Relaxed surfaces of CsTa8Te12 (P-1)

Miller indices refer to the conventional cell with roughly a = 7.0 Å, b = 10.4 Å, c = 10.7 Å, alpha = 77.3°, beta = 90.0°, gamma = 80.3°. A slab's termination, or an adsorbate's site, needn't be the most stable one. Unless it was free, the lattice is the bulk crystal's, which may come from another functional.

A (001) slab with Ta8Te12 beyond the crystal's formula (1 Cs, 16 Ta and 24 Te atoms), relaxed in r2SCAN+rVV10:
41
Lattice="7.0225 0 0 1.755 10.2398 0 0 0 31.5656" pbc="T T F"
Te 3.522 9.145 8.189
Te 7.032 9.148 8.188
Te 3.522 2.22 8.903
Te 7.034 2.204 8.901
Te 1.766 5.604 8.909
Te 5.277 5.602 8.909
Ta 1.765 8.26 10.19
Ta 5.279 8.261 10.191
Ta 1.787 0.505 10.444
Ta 5.258 0.507 10.444
Ta 1.762 3.518 10.778
Ta 5.282 3.518 10.778
Ta 3.522 6.016 11.029
Ta 7.033 6.014 11.026
Te 3.522 1.832 12.333
Te 7.033 1.79 12.291
Te 3.522 8.66 12.316
Te 7.034 8.661 12.316
Te 1.771 5.146 13.027
Te 5.273 5.144 13.027
Cs 7.037 3.034 15.783
Te 1.778 0.923 18.538
Te 5.28 0.921 18.538
Te 3.529 4.235 19.233
Te 1.772 7.646 19.249
Te 5.284 7.647 19.25
Te 7.04 4.277 19.275
Ta 0.018 0.053 20.539
Ta 3.529 0.051 20.537
Ta 1.769 2.549 20.788
Ta 5.289 2.549 20.788
Ta 1.793 5.56 21.121
Ta 5.264 5.562 21.121
Ta 3.527 8.046 21.374
Ta 7.041 8.047 21.375
Te 1.774 0.465 22.657
Te 5.285 0.463 22.657
Te 3.529 3.847 22.662
Te 7.04 3.863 22.664
Te 1.774 7.159 23.378
Te 5.284 7.162 23.376

A (001) slab (2 Cs, 16 Ta and 24 Te atoms), relaxed in r2SCAN+rVV10:
42
Lattice="10.3891 0 0 -2.3726 13.8432 0 0 0 26.7133" pbc="T T F"
Cs 0.928 0.152 8.366
Te 8.997 1.548 10.936
Te 8.427 5.003 10.926
Te 7.841 8.454 10.924
Te 7.22 11.902 10.936
Te 1.599 3.823 11.641
Te 1.004 7.288 11.642
Te 0.412 10.752 11.641
Te 2.228 0.372 11.693
Te 5.233 2.667 11.667
Te 4.636 6.128 11.666
Te 4.042 9.592 11.668
Te 3.454 13.054 11.667
Ta 7.843 3.12 12.927
Ta 7.252 6.58 12.92
Ta 6.658 10.031 12.924
Ta 6.063 13.499 12.93
Ta 0.222 1.817 13.189
Ta -0.376 5.25 13.175
Ta -0.976 8.749 13.176
Ta -1.555 12.185 13.187
Ta 3.18 2.336 13.538
Ta 2.582 5.769 13.524
Ta 1.986 9.245 13.526
Ta 1.407 12.68 13.538
Ta 5.941 1.007 13.794
Ta 5.35 4.466 13.786
Ta 4.757 7.93 13.783
Ta 4.162 11.398 13.789
Te 8.556 1.459 15.048
Te 7.96 4.919 15.046
Te 0.576 7.214 15.02
Te 7.366 8.376 15.047
Te 6.778 11.838 15.046
Te 1.799 0.298 15.071
Te 1.205 3.763 15.072
Te 0.019 10.677 15.073
Te 4.766 2.583 15.787
Te 4.195 6.038 15.777
Te 3.6 9.528 15.777
Te 2.979 12.975 15.79
Cs 1.875 7.434 18.347

A (001) slab with Cs beyond the crystal's formula (2 Cs, 8 Ta and 12 Te atoms), relaxed in r2SCAN+rVV10:
22
Lattice="7.0225 0 0 1.755 10.2398 0 0 0 26.7133" pbc="T T F"
Cs 7.032 0.94 8.458
Te 3.532 9.119 10.91
Te 7.02 9.12 10.908
Te 3.521 2.237 11.628
Te 7.032 2.283 11.694
Te 1.764 5.597 11.69
Te 5.277 5.595 11.69
Ta 1.763 8.24 12.899
Ta 5.277 8.239 12.9
Ta 1.793 0.531 13.158
Ta 5.248 0.532 13.159
Ta 1.793 3.513 13.554
Ta 5.248 3.513 13.555
Ta 3.519 6.046 13.813
Ta 7.033 6.044 13.814
Te 7.032 1.761 15.02
Te 3.52 8.689 15.023
Te 7.032 8.687 15.024
Te 3.521 1.808 15.085
Te 1.776 5.164 15.805
Te 5.264 5.165 15.804
Cs 7.032 3.105 18.255
